Crystal record: ZrCu6Al (P4/mmm)

ZrCu6Al was derived from ZrNi6Al (P4/mmm; itself a constructed crystal) by replacing Ni by Cu. Relaxed with PBEsol (GPAW) in place of PBEsol (our DFT code), this cell has proportions that differ by 3%, so its geometry is uncertain.

Method
Our DFT code relaxed the cell in r2SCAN, with our DFT code's soft PAW datasets, plane waves to 500 eV, Gaussian smearing of 0.1 eV. That geometry also served for the hybrid HSE06 (our DFT code). A copy was also relaxed with PBEsol (our DFT code) and the machine-learned potential MACE-MPA-0.

Computing times, on virtual CPUs of a shared AMD EPYC server
Method | k-points | One run
r2SCAN (our DFT code) | 10×10×5 | 54 s on 1 CPU
PBEsol (our DFT code) | 10×10×5 | 31 s on 1 CPU
rMS-RPBEl (VASP) | 10×10×5 | not given
rSCAN (GPAW) | 10×10×5 | not given
HSE06 (our DFT code) | 8×8×4 | 74 s on 4 CPUs
MACE-MPA-0 | n/a | under 1 s on 1 CPU
One run is the wall time to compute the 8-atom cell from scratch, at fixed geometry with those k-points, plus any analysis of its bands, orbitals and charges, which differs between methods.

HSE06 tends to make a metal's bands too wide and its moments too large, so a GGA is often nearer to measurement. The density of states is a broadened average over interpolated bands, and can be 20% or more from the value at the Fermi level itself.

Properties
Formation energy (eV/atom): r2SCAN gives −0.061, PBEsol gives −0.062, MACE-MPA-0 gives −0.076
Volume per atom (Å³): r2SCAN gives 13.35, PBEsol gives 13.16, MACE-MPA-0 gives 13.77
Bulk modulus (GPa): PBEsol gives 145, MACE-MPA-0 gives 130
Density of states at E_F (states/eV per atom): r2SCAN gives 0.52, HSE06 gives 0.38, PBEsol gives 0.57
Highest phonon at Γ (cm⁻¹): PBEsol gives 297, MACE-MPA-0 gives 264

It has no band gap in r2SCAN, and the states at the Fermi level are mainly Zr d and Cu d. It has none in HSE06 either. The force field EAM has no result, as it relaxes the crystal to another structure.

Stability
At 0 K, PBEsol finds an imaginary vibration in a supercell of 256 atoms, which may only come from too few k-points, though PBEsol in the program GPAW finds no imaginary vibration at the zone centre.

Structure
The crystal is tetragonal (P4/mmm). Its primitive cell in extended XYZ format, in Å:
8
Lattice="3.9935 0 0 0 3.9935 0 0 0 6.6987" pbc="T T T"
Al 0 0 3.349
Cu 1.997 1.997 0
Cu 1.997 1.997 3.349
Cu 0 1.997 1.806
Cu 0 1.997 4.893
Cu 1.997 0 1.806
Cu 1.997 0 4.893
Zr 0 0 0